Relaxed structures from a DFT study of one Hf atom on free-standing monolayer 1H-MoSe2 with one Se vacancy in the upper face

They can include metastable forms and reference structures, such as a clean host or a free molecule. Learned potentials proposed many of the starting structures, and made any amorphous part.

A slab (HfMo27Se53, net moment 2 μB), relaxed in r2SCAN+rVV10:
81
Lattice="14.8664 8.5831 0 -14.8664 8.5831 0 0 0 17" pbc="T T F"
Se -14.849 8.571 6.697
Se -1.628 2.915 6.82
Se 1.667 2.915 6.821
Se -11.489 8.536 6.822
Se 11.525 8.534 6.82
Se -1.693 14.264 6.821
Se 1.729 14.265 6.822
Se -4.932 2.846 6.924
Se -9.855 5.689 6.913
Se -6.572 5.706 6.944
Se -3.286 5.716 6.938
Se 3.324 5.718 6.938
Se 6.61 5.707 6.944
Se 0.019 5.754 6.912
Se -8.234 8.57 6.938
Se -1.638 8.587 6.944
Se 1.675 8.588 6.944
Se 8.271 8.57 6.938
Se -9.896 11.43 6.924
Se -6.6 11.42 6.944
Se -3.29 11.428 6.938
Se 0.018 11.438 6.924
Se 3.327 11.429 6.938
Se 6.637 11.421 6.944
Se -4.975 14.271 6.912
Se -4.937 8.571 6.957
Se 4.974 8.572 6.957
Mo -13.22 9.512 8.384
Mo 13.254 9.512 8.382
Mo 0.017 15.274 8.384
Mo 0.019 3.804 8.513
Mo -11.543 6.665 8.514
Mo -3.287 15.246 8.513
Mo -6.576 3.795 8.598
Mo -3.259 3.779 8.562
Mo 3.298 3.781 8.563
Mo -8.236 6.659 8.591
Mo -4.929 6.658 8.609
Mo -1.631 6.67 8.59
Mo 1.669 6.671 8.591
Mo 4.967 6.659 8.609
Mo 8.273 6.659 8.591
Mo -9.924 9.516 8.563
Mo -6.597 9.522 8.609
Mo -3.284 9.534 8.609
Mo 0.018 9.539 8.598
Mo 3.321 9.535 8.609
Mo 6.635 9.522 8.609
Mo 9.963 9.515 8.563
Mo -8.252 12.379 8.598
Mo -4.943 12.384 8.591
Mo -1.626 12.419 8.563
Mo 1.663 12.42 8.563
Mo 4.981 12.385 8.591
Se -1.556 2.744 10.174
Se 1.594 2.745 10.174
Se -4.904 2.83 10.231
Se -9.918 5.726 10.22
Se -3.264 5.677 10.244
Se 0.019 5.681 10.22
Se 3.302 5.679 10.244
Se -11.673 8.559 10.175
Se -8.278 8.57 10.245
Se 8.316 8.57 10.245
Se 11.711 8.557 10.175
Se -9.924 11.414 10.231
Se -3.267 11.466 10.245
Se 0.019 11.47 10.231
Se 3.304 11.467 10.244
Se -4.912 14.308 10.22
Se -1.582 14.412 10.175
Se 1.617 14.413 10.175
Se -6.587 5.704 10.259
Se 6.625 5.705 10.259
Se -4.937 8.571 10.265
Se -1.628 8.575 10.259
Se 1.665 8.576 10.259
Se 4.974 8.572 10.265
Se -6.595 11.435 10.259
Se 6.632 11.435 10.259
Hf 0.017 17.155 10.303

A slab (HfMo27Se53, net moment 2 μB), relaxed in r2SCAN+rVV10:
81
Lattice="14.8664 8.5831 0 -14.8664 8.5831 0 0 0 17" pbc="T T F"
Hf -0.001 1.923 6.09
Se -1.849 2.968 7.338
Se 1.847 2.968 7.338
Se -0.001 16.975 7.296
Se -11.48 8.541 7.417
Se 11.478 8.541 7.417
Se -3.358 5.785 7.539
Se -0.001 5.798 7.479
Se 3.356 5.785 7.539
Se -9.838 11.454 7.538
Se 9.836 11.454 7.538
Se -1.689 14.212 7.462
Se 1.687 14.212 7.462
Se -4.986 14.274 7.541
Se 4.984 14.273 7.541
Se -6.62 5.728 7.583
Se 6.618 5.728 7.583
Se -8.239 8.579 7.565
Se -4.973 8.596 7.593
Se -1.668 8.607 7.564
Se 1.666 8.607 7.564
Se 4.971 8.596 7.593
Se 8.237 8.579 7.565
Se -6.599 11.437 7.586
Se -3.319 11.42 7.571
Se -0.001 11.417 7.556
Se 3.317 11.42 7.571
Se 6.597 11.437 7.586
Mo -1.64 0.954 8.911
Mo 1.639 0.954 8.911
Mo -0.001 3.803 9.022
Mo -0.001 15.234 9.016
Mo -3.29 15.249 9.128
Mo 3.288 15.249 9.128
Mo -3.359 3.844 9.165
Mo 3.357 3.844 9.165
Mo -8.275 6.676 9.226
Mo -4.972 6.686 9.241
Mo -1.662 6.675 9.183
Mo 1.66 6.675 9.183
Mo 4.97 6.686 9.241
Mo 8.273 6.676 9.226
Mo -9.934 9.534 9.169
Mo -3.311 9.536 9.245
Mo -0.001 9.53 9.224
Mo 3.309 9.536 9.245
Mo 9.932 9.534 9.169
Mo -8.245 12.399 9.236
Mo -4.95 12.395 9.233
Mo -1.652 12.388 9.198
Mo 1.65 12.388 9.198
Mo 4.948 12.395 9.233
Mo 8.243 12.399 9.236
Mo -6.62 9.54 9.251
Mo 6.618 9.54 9.251
Se -1.594 2.768 10.661
Se 1.592 2.768 10.661
Se -11.736 8.6 10.725
Se 11.734 8.6 10.725
Se -0.001 5.637 10.77
Se -1.588 14.392 10.781
Se 1.586 14.391 10.781
Se -6.627 5.726 10.897
Se -3.292 5.704 10.863
Se 3.29 5.704 10.863
Se 6.625 5.726 10.897
Se -8.32 8.59 10.876
Se -4.967 8.586 10.91
Se -1.647 8.555 10.878
Se 1.645 8.555 10.878
Se 4.965 8.585 10.91
Se 8.318 8.59 10.876
Se -9.936 11.428 10.855
Se 9.934 11.428 10.855
Se -6.602 11.452 10.905
Se -3.286 11.461 10.891
Se -0.001 11.454 10.869
Se 3.284 11.461 10.891
Se 6.6 11.452 10.905
Se -4.9 14.332 10.854
Se 4.898 14.332 10.853

A slab (HfMo27Se53), relaxed in r2SCAN+rVV10:
81
Lattice="14.8664 8.5831 0 -14.8664 8.5831 0 0 0 17" pbc="T T F"
Hf -0.001 15.264 5.922
Se 0 0.096 7.596
Se -11.501 8.599 7.629
Se 11.5 8.599 7.629
Se -1.675 14.273 7.643
Se 1.672 14.273 7.643
Se -4.972 2.871 7.736
Se -1.679 2.887 7.673
Se 1.676 2.889 7.672
Se 4.97 2.871 7.736
Se -9.88 5.717 7.72
Se -0.001 5.721 7.743
Se 9.878 5.716 7.719
Se -8.23 8.586 7.739
Se 8.228 8.587 7.739
Se -3.306 11.426 7.745
Se -0.001 11.418 7.733
Se 3.304 11.426 7.745
Se -6.594 5.723 7.753
Se -3.305 5.728 7.751
Se 3.303 5.728 7.751
Se 6.591 5.723 7.752
Se -4.946 8.58 7.766
Se -1.652 8.574 7.764
Se 1.65 8.574 7.763
Se 4.944 8.58 7.766
Se -6.604 11.441 7.751
Se 6.601 11.441 7.751
Mo -13.18 9.485 9.237
Mo 13.178 9.482 9.238
Mo -11.568 6.715 9.323
Mo 11.565 6.715 9.322
Mo -0.002 15.359 9.254
Mo -3.302 3.801 9.382
Mo -0.001 3.775 9.354
Mo 3.3 3.801 9.382
Mo -8.254 6.68 9.396
Mo -4.949 6.67 9.42
Mo -1.65 6.662 9.413
Mo 1.648 6.662 9.413
Mo 4.947 6.671 9.42
Mo 8.252 6.68 9.396
Mo -9.913 9.53 9.371
Mo -6.601 9.539 9.415
Mo -3.297 9.539 9.421
Mo -0.001 9.536 9.415
Mo 3.295 9.539 9.421
Mo 6.599 9.539 9.415
Mo 9.911 9.53 9.371
Mo -8.256 12.397 9.406
Mo -4.946 12.405 9.395
Mo -1.635 12.403 9.378
Mo 1.633 12.403 9.378
Mo 4.944 12.405 9.395
Mo 8.254 12.397 9.406
Se -1.619 2.737 10.977
Se 1.617 2.738 10.977
Se -0.001 5.663 11.047
Se -9.948 5.751 11.024
Se 9.946 5.751 11.023
Se -11.64 8.578 11
Se 11.638 8.577 11
Se -9.923 11.427 11.044
Se 9.921 11.427 11.045
Se -1.597 14.425 10.962
Se 1.594 14.424 10.961
Se -6.615 5.72 11.068
Se -3.293 5.689 11.068
Se 3.291 5.689 11.067
Se 6.612 5.72 11.067
Se -8.278 8.586 11.054
Se -4.951 8.583 11.078
Se -1.647 8.574 11.076
Se 1.645 8.574 11.076
Se 4.949 8.583 11.078
Se 8.276 8.586 11.054
Se -6.596 11.455 11.064
Se -3.284 11.476 11.058
Se -0.001 11.471 11.056
Se 3.282 11.475 11.058
Se 6.594 11.455 11.064

A slab (HfMo27Se53, net moment 2 μB), relaxed in r2SCAN+rVV10:
81
Lattice="14.8664 8.5831 0 -14.8664 8.5831 0 0 0 17" pbc="T T F"
Hf -13.202 7.621 6.091
Se -0.167 0.095 7.294
Se -11.372 8.699 7.337
Se 1.646 14.081 7.338
Se 1.657 2.954 7.415
Se -1.73 14.253 7.415
Se -1.715 2.939 7.461
Se 5.002 2.919 7.537
Se -9.845 5.683 7.478
Se 9.869 5.712 7.54
Se -0.013 5.763 7.54
Se -8.178 8.597 7.538
Se 11.463 8.598 7.461
Se -0.028 11.374 7.537
Se 3.331 11.366 7.538
Se -4.979 2.874 7.555
Se -6.579 5.723 7.564
Se -3.317 5.746 7.571
Se 3.31 5.742 7.564
Se 6.605 5.733 7.585
Se -4.936 8.59 7.592
Se -1.663 8.579 7.585
Se 1.651 8.569 7.582
Se 4.958 8.562 7.592
Se 8.231 8.582 7.571
Se -3.318 11.427 7.564
Se 6.62 11.418 7.564
Se -6.597 11.45 7.582
Mo -13.221 9.526 8.91
Mo 0.006 15.269 8.91
Mo -1.674 0.966 9.014
Mo -11.573 6.681 9.021
Mo -0.016 3.806 9.126
Mo 11.562 6.693 9.126
Mo -6.614 3.818 9.223
Mo -3.313 3.818 9.198
Mo 3.29 3.796 9.168
Mo 6.616 3.826 9.235
Mo -8.255 6.683 9.182
Mo -4.953 6.681 9.245
Mo -1.658 6.671 9.232
Mo 1.644 6.662 9.226
Mo 8.26 6.682 9.232
Mo -6.59 9.544 9.241
Mo -0.006 9.522 9.236
Mo 3.305 9.517 9.241
Mo 6.603 9.531 9.245
Mo 9.903 9.542 9.198
Mo -9.859 9.568 9.164
Mo 1.651 12.336 9.165
Mo -4.948 12.41 9.226
Mo -1.643 12.418 9.168
Mo 4.95 12.389 9.182
Mo 4.952 6.663 9.25
Mo -3.295 9.545 9.25
Se 1.58 2.702 10.724
Se -11.674 8.579 10.66
Se -1.551 14.445 10.724
Se 1.6 14.403 10.66
Se -1.609 2.761 10.78
Se -9.984 5.764 10.77
Se 11.67 8.595 10.78
Se 4.929 2.847 10.854
Se -4.947 2.856 10.869
Se -6.635 5.73 10.878
Se -3.299 5.697 10.891
Se -0.005 5.659 10.852
Se 3.28 5.665 10.875
Se 6.617 5.722 10.904
Se 9.963 5.757 10.852
Se -8.282 8.58 10.863
Se -4.948 8.59 10.909
Se -1.648 8.573 10.905
Se 1.646 8.564 10.897
Se 4.953 8.572 10.909
Se 8.283 8.59 10.891
Se -6.595 11.458 10.897
Se -3.267 11.492 10.875
Se -0.002 11.473 10.854
Se 3.294 11.464 10.863
Se 6.586 11.462 10.878

A slab (HfMo27Se53), relaxed in r2SCAN+rVV10:
81
Lattice="14.8664 8.5831 0 -14.8664 8.5831 0 0 0 17" pbc="T T F"
Se 2.166 13.824 6.383
Se -0.228 0.382 6.766
Se 1.616 2.986 6.831
Se -9.649 5.586 6.795
Se -11.738 8.466 6.759
Se 4.908 2.85 6.919
Se -1.744 3.061 6.87
Se -8.276 8.574 6.905
Se 11.413 8.577 6.945
Se 3.426 11.256 6.928
Se -0.067 11.416 6.927
Se -6.54 5.702 6.968
Se 3.294 5.732 6.985
Se 6.592 5.709 6.993
Se 9.924 5.743 7.023
Se -3.325 5.795 6.969
Se -0.023 5.786 6.968
Se 4.979 8.524 7.012
Se -4.968 8.613 6.961
Se -1.672 8.609 6.979
Se 1.653 8.568 6.988
Se 8.24 8.559 7.034
Se 6.679 11.355 6.981
Se 9.899 11.434 7.017
Se -6.613 11.465 6.97
Se -3.29 11.506 7.008
Se -1.38 14.506 7.313
Mo 0.986 15.586 7.533
Mo 3.527 15.06 8.348
Mo 1.5 1.098 8.425
Mo 1.7 12.304 8.443
Mo -1.888 1.149 8.495
Mo -10.005 9.483 8.506
Mo -0.036 3.846 8.575
Mo 3.248 3.787 8.591
Mo -3.337 3.905 8.634
Mo -8.23 6.655 8.572
Mo -4.956 6.716 8.638
Mo -1.675 6.714 8.641
Mo 1.635 6.675 8.644
Mo -6.648 9.539 8.597
Mo -0.002 9.548 8.629
Mo -3.329 9.561 8.633
Mo -8.305 12.366 8.613
Mo 5.024 12.355 8.573
Mo 4.943 6.638 8.668
Mo 8.228 6.65 8.677
Mo 11.504 6.733 8.736
Mo 3.325 9.472 8.659
Mo 6.602 9.496 8.688
Mo 9.884 9.523 8.691
Mo -4.969 12.414 8.659
Mo -1.625 12.383 8.702
Mo 8.262 12.39 8.654
Hf -0.62 16.135 9.526
Se 1.554 14.441 9.748
Se -11.743 8.459 10.014
Se 1.561 2.787 10.238
Se -8.362 8.582 10.201
Se -9.988 11.341 10.215
Se 3.3 11.466 10.213
Se 4.974 14.28 10.221
Se -4.958 2.891 10.316
Se -1.674 2.913 10.256
Se -6.615 5.747 10.283
Se -0.025 5.719 10.279
Se 3.266 5.662 10.293
Se 6.569 5.653 10.316
Se 9.853 5.717 10.35
Se -3.322 5.781 10.315
Se 4.943 8.536 10.344
Se -5.004 8.619 10.284
Se -1.664 8.618 10.294
Se 1.632 8.572 10.308
Se -6.656 11.423 10.275
Se -3.327 11.425 10.311
Se 6.605 11.434 10.308
Se 0.079 11.476 10.254
Se 8.244 8.553 10.355
Se 11.637 8.639 10.374
Se -1.864 14.174 10.617

A slab (HfMo27Se53, net moment 2 μB), relaxed in r2SCAN+rVV10:
81
Lattice="14.8664 8.5831 0 -14.8664 8.5831 0 0 0 17" pbc="T T F"
Se -0.018 0.131 6.596
Se 1.653 3.163 6.588
Se -1.685 3 6.714
Se -1.952 14.097 6.735
Se 1.857 14.236 6.718
Se 4.918 2.845 6.845
Se 3.31 5.827 6.839
Se -0.031 5.886 6.796
Se -11.578 8.545 6.806
Se 5.166 14.163 6.795
Se -6.558 5.648 6.919
Se 9.694 5.605 6.854
Se -3.329 5.738 6.877
Se 6.538 5.706 6.903
Se -8.294 8.519 6.892
Se -5.025 8.535 6.895
Se 8.319 8.539 6.947
Se -1.702 8.631 6.866
Se 4.994 8.606 6.906
Se 1.657 8.664 6.862
Se -6.709 11.367 6.901
Se -3.436 11.367 6.906
Se 3.35 11.439 6.896
Se 6.692 11.363 6.926
Se 9.954 11.36 6.921
Se -0.059 11.475 6.858
Se 11.668 8.475 6.979
Mo 1.558 1.415 8.259
Mo 1.376 16.122 8.278
Mo -1.411 1.236 8.396
Mo -0.013 3.954 8.401
Mo -3.26 3.817 8.524
Mo 6.517 3.779 8.546
Mo 3.261 3.883 8.452
Mo -1.671 6.726 8.508
Mo 1.633 6.745 8.491
Mo -9.968 9.52 8.497
Mo -3.389 9.486 8.549
Mo -0.027 9.576 8.518
Mo 3.322 9.555 8.547
Mo -1.761 12.3 8.544
Mo 1.618 12.396 8.486
Mo 3.603 15.011 8.481
Mo -8.228 6.603 8.565
Mo -4.956 6.649 8.566
Mo 8.179 6.611 8.586
Mo 4.921 6.702 8.552
Mo -6.682 9.469 8.566
Mo 6.657 9.488 8.594
Mo 10.008 9.476 8.589
Mo -5.099 12.329 8.572
Mo 8.323 12.332 8.589
Mo 5.045 12.356 8.561
Mo -3.608 15.013 8.572
Hf -1.099 15.573 8.582
Se -11.83 8.584 9.998
Se 1.564 2.974 10.128
Se -0.01 5.792 10.135
Se 11.902 8.528 10.097
Se 1.578 14.381 10.076
Se -4.855 2.804 10.228
Se 4.834 2.832 10.157
Se -1.528 2.937 10.17
Se -6.566 5.671 10.235
Se -3.272 5.717 10.192
Se 3.248 5.748 10.162
Se 6.504 5.683 10.225
Se -8.366 8.542 10.201
Se -5.014 8.539 10.231
Se 8.331 8.533 10.245
Se -1.672 8.604 10.184
Se 1.632 8.622 10.175
Se 4.949 8.588 10.23
Se -6.735 11.368 10.226
Se -3.414 11.352 10.204
Se 6.667 11.382 10.247
Se -0.026 11.469 10.173
Se 3.283 11.476 10.173
Se -5.166 14.181 10.31
Se 5.066 14.208 10.293
Se -1.952 14.054 10.412

A slab (HfMo27Se53, net moment 2 μB), relaxed in r2SCAN+rVV10:
81
Lattice="14.8664 8.5831 0 -14.8664 8.5831 0 0 0 17" pbc="T T F"
Se -1.676 13.326 6.097
Se 0.072 0.249 7.292
Se 1.695 3.026 7.345
Se 11.573 8.594 7.259
Se -4.979 2.876 7.445
Se -1.693 2.941 7.376
Se -3.433 11.328 7.404
Se 0.108 11.286 7.361
Se 3.329 11.423 7.449
Se 4.983 14.279 7.428
Se -6.62 5.733 7.484
Se -3.339 5.739 7.469
Se 6.582 5.697 7.502
Se 9.86 5.726 7.457
Se -0.016 5.765 7.457
Se 3.323 5.752 7.486
Se 1.675 8.546 7.462
Se -11.565 8.571 7.478
Se -8.309 8.6 7.51
Se -5.018 8.564 7.494
Se -1.696 8.553 7.46
Se 4.971 8.567 7.48
Se 8.246 8.557 7.481
Se -9.924 11.432 7.511
Se -6.661 11.429 7.509
Se 6.608 11.43 7.469
Hf -1.276 15.263 7.506
Se 1.48 14.362 7.602
Mo -1.629 12.317 8.832
Mo -1.651 1.016 8.939
Mo 1.599 1.165 9.001
Mo -3.312 3.818 9.102
Mo -0.003 3.824 9.065
Mo 3.29 3.844 9.135
Mo -8.282 6.669 9.138
Mo -1.681 6.67 9.127
Mo 1.649 6.673 9.134
Mo 11.387 6.843 9.116
Mo -3.346 9.511 9.129
Mo -0.008 9.487 9.099
Mo 3.317 9.521 9.125
Mo 6.614 9.533 9.135
Mo 9.949 9.543 9.077
Mo 1.634 12.302 9.092
Mo -4.964 12.408 9.106
Mo 4.962 12.398 9.125
Mo 8.249 12.397 9.122
Mo 3.37 15.147 9.124
Mo 6.574 3.807 9.178
Mo 8.226 6.647 9.155
Mo -4.973 6.671 9.152
Mo 4.955 6.678 9.161
Mo -9.982 9.527 9.159
Mo -6.645 9.524 9.17
Mo 0.735 15.937 9.501
Se -1.363 14.548 10.034
Se -1.613 2.797 10.706
Se -11.86 8.521 10.73
Se -3.218 11.518 10.67
Se -0.081 11.45 10.666
Se 4.901 2.844 10.822
Se 1.597 2.892 10.778
Se -6.622 5.712 10.797
Se -3.31 5.695 10.794
Se -0.024 5.705 10.764
Se 3.288 5.734 10.811
Se 6.587 5.717 10.834
Se -8.327 8.573 10.817
Se -4.974 8.582 10.818
Se -1.672 8.578 10.781
Se 1.641 8.582 10.782
Se 4.964 8.592 10.803
Se 8.302 8.588 10.766
Se 11.66 8.667 10.752
Se 3.295 11.416 10.775
Se 6.61 11.437 10.788
Se 9.913 11.427 10.755
Se -6.594 11.451 10.804
Se -4.956 14.291 10.816
Se 4.986 14.279 10.815
Se 1.777 14.176 10.903

A slab (HfMo27Se53, net moment 2 μB), relaxed in r2SCAN+rVV10:
81
Lattice="14.8664 8.5831 0 -14.8664 8.5831 0 0 0 17" pbc="T T F"
Se -1.616 13.789 5.528
Hf -1.512 15.014 7.546
Se 0.011 0.018 7.872
Se -1.666 2.832 8.016
Se 1.676 2.833 8.043
Se 11.584 8.503 7.992
Se -11.558 8.594 8.048
Se 4.967 2.868 8.099
Se -6.605 5.733 8.086
Se -3.304 5.725 8.084
Se -0.004 5.726 8.077
Se 3.299 5.725 8.097
Se 6.618 5.72 8.111
Se -8.255 8.597 8.099
Se -4.939 8.613 8.119
Se -1.658 8.615 8.119
Se 1.624 8.615 8.111
Se 4.934 8.588 8.105
Se 8.246 8.564 8.085
Se 6.587 11.444 8.086
Se 9.906 11.43 8.066
Se -6.584 11.453 8.135
Se -3.264 11.532 8.148
Se -0.073 11.541 8.146
Se 3.248 11.467 8.117
Se -4.903 14.267 8.107
Se 1.511 14.318 8.099
Se 4.935 14.306 8.072
Mo -13.287 9.455 9.649
Mo 13.279 9.455 9.604
Mo -3.292 3.78 9.711
Mo -0.002 3.761 9.686
Mo 3.292 3.795 9.738
Mo -8.273 6.678 9.738
Mo -1.654 6.668 9.748
Mo 1.639 6.676 9.748
Mo -9.932 9.54 9.744
Mo 6.606 9.536 9.747
Mo 9.932 9.51 9.71
Mo 4.934 12.411 9.744
Mo 8.259 12.392 9.728
Mo 3.264 15.271 9.713
Mo 6.606 3.816 9.773
Mo -4.948 6.675 9.752
Mo 4.948 6.675 9.76
Mo 8.281 6.673 9.764
Mo -6.61 9.537 9.775
Mo -3.295 9.571 9.79
Mo -0.018 9.575 9.783
Mo 3.285 9.552 9.766
Mo -4.933 12.421 9.803
Mo 1.603 12.444 9.787
Mo -1.665 12.528 9.83
Mo -3.271 15.196 9.801
Mo 0.068 15.44 9.823
Se -1.601 2.73 11.318
Se 1.592 2.748 11.344
Se 4.933 2.854 11.413
Se -9.941 5.745 11.383
Se -6.613 5.714 11.392
Se -3.294 5.68 11.393
Se -0.006 5.665 11.375
Se 3.282 5.703 11.405
Se 6.606 5.733 11.419
Se -11.673 8.581 11.361
Se -8.288 8.575 11.41
Se -4.952 8.577 11.427
Se -1.651 8.575 11.425
Se 1.637 8.585 11.419
Se 4.951 8.59 11.412
Se 8.292 8.598 11.393
Se 11.676 8.588 11.351
Se -6.611 11.441 11.437
Se 9.925 11.415 11.369
Se 3.285 11.472 11.418
Se 6.603 11.453 11.393
Se 1.647 14.401 11.441
Se 9.922 5.746 11.455
Se -3.265 11.482 11.465
Se -0.03 11.489 11.459
Se -1.567 14.451 11.472

A slab (HfMo27Se53, net moment 2 μB), relaxed in r2SCAN+rVV10:
81
Lattice="14.8664 8.5831 0 -14.8664 8.5831 0 0 0 17" pbc="T T F"
Se -0.039 16.656 5.495
Hf 0.001 0.666 7.541
Se -1.637 2.766 8.133
Se 1.633 2.762 8.134
Se -11.624 8.571 8.144
Se 11.622 8.577 8.15
Se -9.922 5.728 8.171
Se -6.61 5.729 8.173
Se -3.301 5.701 8.172
Se -0.001 5.699 8.164
Se 3.299 5.699 8.173
Se 6.609 5.729 8.174
Se 9.923 5.731 8.172
Se -8.272 8.59 8.172
Se -4.943 8.596 8.177
Se -1.646 8.593 8.177
Se 1.645 8.592 8.178
Se 4.942 8.593 8.178
Se 8.27 8.589 8.174
Se -9.901 11.435 8.166
Se 6.595 11.449 8.175
Se 9.898 11.434 8.168
Se -6.596 11.451 8.175
Se -3.269 11.493 8.184
Se -0.001 11.496 8.184
Se 3.27 11.489 8.183
Se -1.574 14.447 8.182
Se 1.581 14.44 8.176
Mo -6.608 3.816 9.828
Mo -3.304 3.767 9.818
Mo -0.004 3.76 9.803
Mo 3.301 3.765 9.817
Mo 6.606 3.815 9.827
Mo -11.577 6.705 9.825
Mo -8.268 6.682 9.829
Mo -4.947 6.674 9.826
Mo -1.645 6.658 9.822
Mo 1.644 6.657 9.822
Mo 4.944 6.671 9.827
Mo 8.267 6.682 9.83
Mo 11.577 6.71 9.826
Mo -9.934 9.539 9.829
Mo -6.608 9.541 9.828
Mo 6.606 9.539 9.829
Mo 9.93 9.541 9.833
Mo -3.29 9.562 9.832
Mo 0 9.56 9.834
Mo 3.289 9.559 9.832
Mo -4.945 12.415 9.832
Mo 4.945 12.413 9.832
Mo -1.621 12.478 9.844
Mo 1.624 12.474 9.843
Mo 0.017 15.593 9.804
Mo -13.284 9.338 9.851
Mo 13.279 9.36 9.855
Se 1.598 2.748 11.45
Se -1.605 2.759 11.453
Se -4.948 2.862 11.485
Se 4.945 2.86 11.483
Se -9.924 5.733 11.487
Se -6.607 5.729 11.483
Se -3.294 5.686 11.473
Se -0.001 5.672 11.466
Se 3.291 5.683 11.474
Se 6.605 5.727 11.483
Se 9.926 5.735 11.488
Se -11.601 8.569 11.505
Se -8.268 8.591 11.483
Se -4.944 8.591 11.482
Se -1.647 8.582 11.481
Se 1.645 8.58 11.481
Se 4.943 8.588 11.483
Se 8.265 8.59 11.485
Se 11.597 8.571 11.505
Se -6.601 11.45 11.484
Se 6.6 11.449 11.485
Se -3.276 11.488 11.488
Se 0 11.487 11.493
Se 3.277 11.485 11.489
Se -1.571 14.459 11.473
Se 1.577 14.452 11.475

A slab (HfMo27Se53, net moment 2 μB), relaxed in r2SCAN+rVV10:
81
Lattice="14.8664 8.5831 0 -14.8664 8.5831 0 0 0 17" pbc="T T F"
Se -0.115 0.399 6.248
Se 1.925 14.021 6.459
Se 1.677 3.058 6.571
Se 4.947 2.862 6.749
Se -1.723 2.987 6.672
Se -0.016 5.837 6.741
Se -11.651 8.524 6.668
Se 5.11 14.199 6.695
Se -6.572 5.673 6.82
Se -3.325 5.75 6.802
Se 3.322 5.789 6.786
Se -8.279 8.561 6.768
Se -4.981 8.584 6.824
Se -1.676 8.628 6.84
Se 1.647 8.632 6.836
Se 3.345 11.366 6.837
Se 6.613 5.722 6.853
Se 11.58 8.477 6.942
Se 4.995 8.581 6.86
Se 8.316 8.557 6.921
Se -6.613 11.442 6.855
Se 6.659 11.375 6.85
Se 9.921 11.369 6.862
Se -0.093 11.469 6.894
Se -4.941 14.28 6.931
Se -3.294 11.498 6.962
Se -1.424 14.483 7.428
Mo 0.802 15.839 7.671
Mo 1.469 1.192 8.15
Mo -1.484 1.106 8.289
Mo -0.003 3.883 8.325
Mo 3.423 15.092 8.286
Mo 3.271 3.831 8.383
Mo -8.26 6.645 8.436
Mo 1.643 6.698 8.445
Mo -9.99 9.517 8.363
Mo 1.639 12.361 8.441
Mo -3.299 3.83 8.452
Mo 6.554 3.786 8.474
Mo -4.963 6.669 8.477
Mo -1.662 6.696 8.456
Mo 4.946 6.673 8.497
Mo -6.663 9.505 8.472
Mo -3.354 9.506 8.515
Mo -0.012 9.547 8.519
Mo 3.325 9.514 8.511
Mo 6.635 9.509 8.547
Mo 5.002 12.379 8.465
Mo 8.284 12.365 8.507
Mo 8.233 6.638 8.562
Mo 9.976 9.511 8.569
Mo -5.017 12.376 8.585
Mo -1.665 12.333 8.715
Mo -3.442 15.161 8.743
Hf -0.789 15.82 9.715
Se -11.832 8.56 9.817
Se 1.554 14.448 9.854
Se 1.568 2.84 10.002
Se -1.553 2.883 10.04
Se -9.909 5.72 10.104
Se -6.618 5.718 10.128
Se -3.295 5.72 10.124
Se -0.003 5.713 10.072
Se 3.264 5.686 10.099
Se -8.384 8.564 10.075
Se 1.652 8.558 10.15
Se -10.012 11.379 10.063
Se 3.312 11.462 10.121
Se -4.906 2.871 10.17
Se 6.533 5.668 10.17
Se -5.028 8.546 10.15
Se -1.671 8.558 10.153
Se 4.958 8.559 10.185
Se 8.294 8.566 10.216
Se 11.835 8.648 10.22
Se -3.413 11.307 10.238
Se -6.716 11.377 10.165
Se 0.064 11.409 10.228
Se 6.622 11.439 10.171
Se 9.733 5.654 10.315
Se -2.083 13.945 10.752

A slab (HfMo27Se53, net moment 2 μB), relaxed in r2SCAN+rVV10:
81
Lattice="14.8664 8.5831 0 -14.8664 8.5831 0 0 0 17" pbc="T T F"
Se -1.866 14.148 6.649
Se 11.46 8.546 6.746
Se -0.138 17.028 6.652
Se -1.647 2.835 6.827
Se 9.777 5.665 6.82
Se 3.269 5.976 6.828
Se -8.159 8.465 6.802
Se -3.405 11.364 6.831
Se 1.627 14.263 6.816
Se 1.685 3.038 6.908
Se -6.585 5.658 6.892
Se -3.295 5.685 6.888
Se 6.512 5.712 6.895
Se -0.004 5.756 6.929
Se -4.953 8.522 6.883
Se -1.67 8.573 6.882
Se 8.194 8.565 6.857
Se 1.607 8.679 6.905
Se 4.922 8.66 6.916
Se -6.704 11.399 6.877
Se 6.599 11.435 6.887
Se 9.91 11.408 6.867
Se -0.046 11.452 6.867
Se 3.262 11.476 6.91
Se 4.981 14.258 6.871
Se 4.83 2.824 6.995
Se -11.628 8.52 6.972
Mo -0.288 15.088 8.291
Mo 13.147 9.425 8.365
Mo -3.38 15.204 8.406
Mo -3.289 3.752 8.519
Mo -4.945 6.619 8.55
Mo 8.185 6.66 8.516
Mo -6.606 9.477 8.542
Mo -3.331 9.506 8.531
Mo 9.882 9.478 8.492
Mo -5.031 12.346 8.498
Mo 8.269 12.347 8.543
Mo -1.774 12.365 8.466
Mo 1.579 12.451 8.528
Mo 3.351 15.148 8.547
Mo 3.022 1.82 8.635
Mo -0.056 3.805 8.55
Mo 6.559 3.813 8.558
Mo 3.204 4.291 8.598
Mo -8.226 6.621 8.558
Mo -1.675 6.683 8.555
Mo 1.636 6.808 8.582
Mo 4.915 6.762 8.578
Mo -9.621 9.29 8.583
Mo -0.059 9.582 8.552
Mo 3.258 9.603 8.581
Mo 6.603 9.552 8.553
Mo 4.955 12.39 8.556
Hf -13.77 8.623 8.879
Se -1.631 2.672 10.135
Se 9.869 5.7 10.121
Se 11.603 8.496 10.094
Se -1.785 14.289 10.101
Se 1.445 14.498 10.117
Se 4.865 2.845 10.187
Se -6.574 5.646 10.211
Se -3.292 5.65 10.2
Se -0.033 5.742 10.2
Se 6.57 5.725 10.208
Se -4.937 8.537 10.199
Se -1.688 8.59 10.212
Se 8.26 8.554 10.187
Se 1.581 8.7 10.243
Se 4.947 8.671 10.229
Se -6.65 11.418 10.187
Se -3.374 11.425 10.166
Se 6.614 11.435 10.218
Se 9.933 11.368 10.174
Se -0.095 11.511 10.172
Se 3.236 11.525 10.214
Se 4.971 14.253 10.235
Se 1.615 3.027 10.303
Se -11.423 8.473 10.306
Se -8.101 8.465 10.313
Se 3.272 5.996 10.351
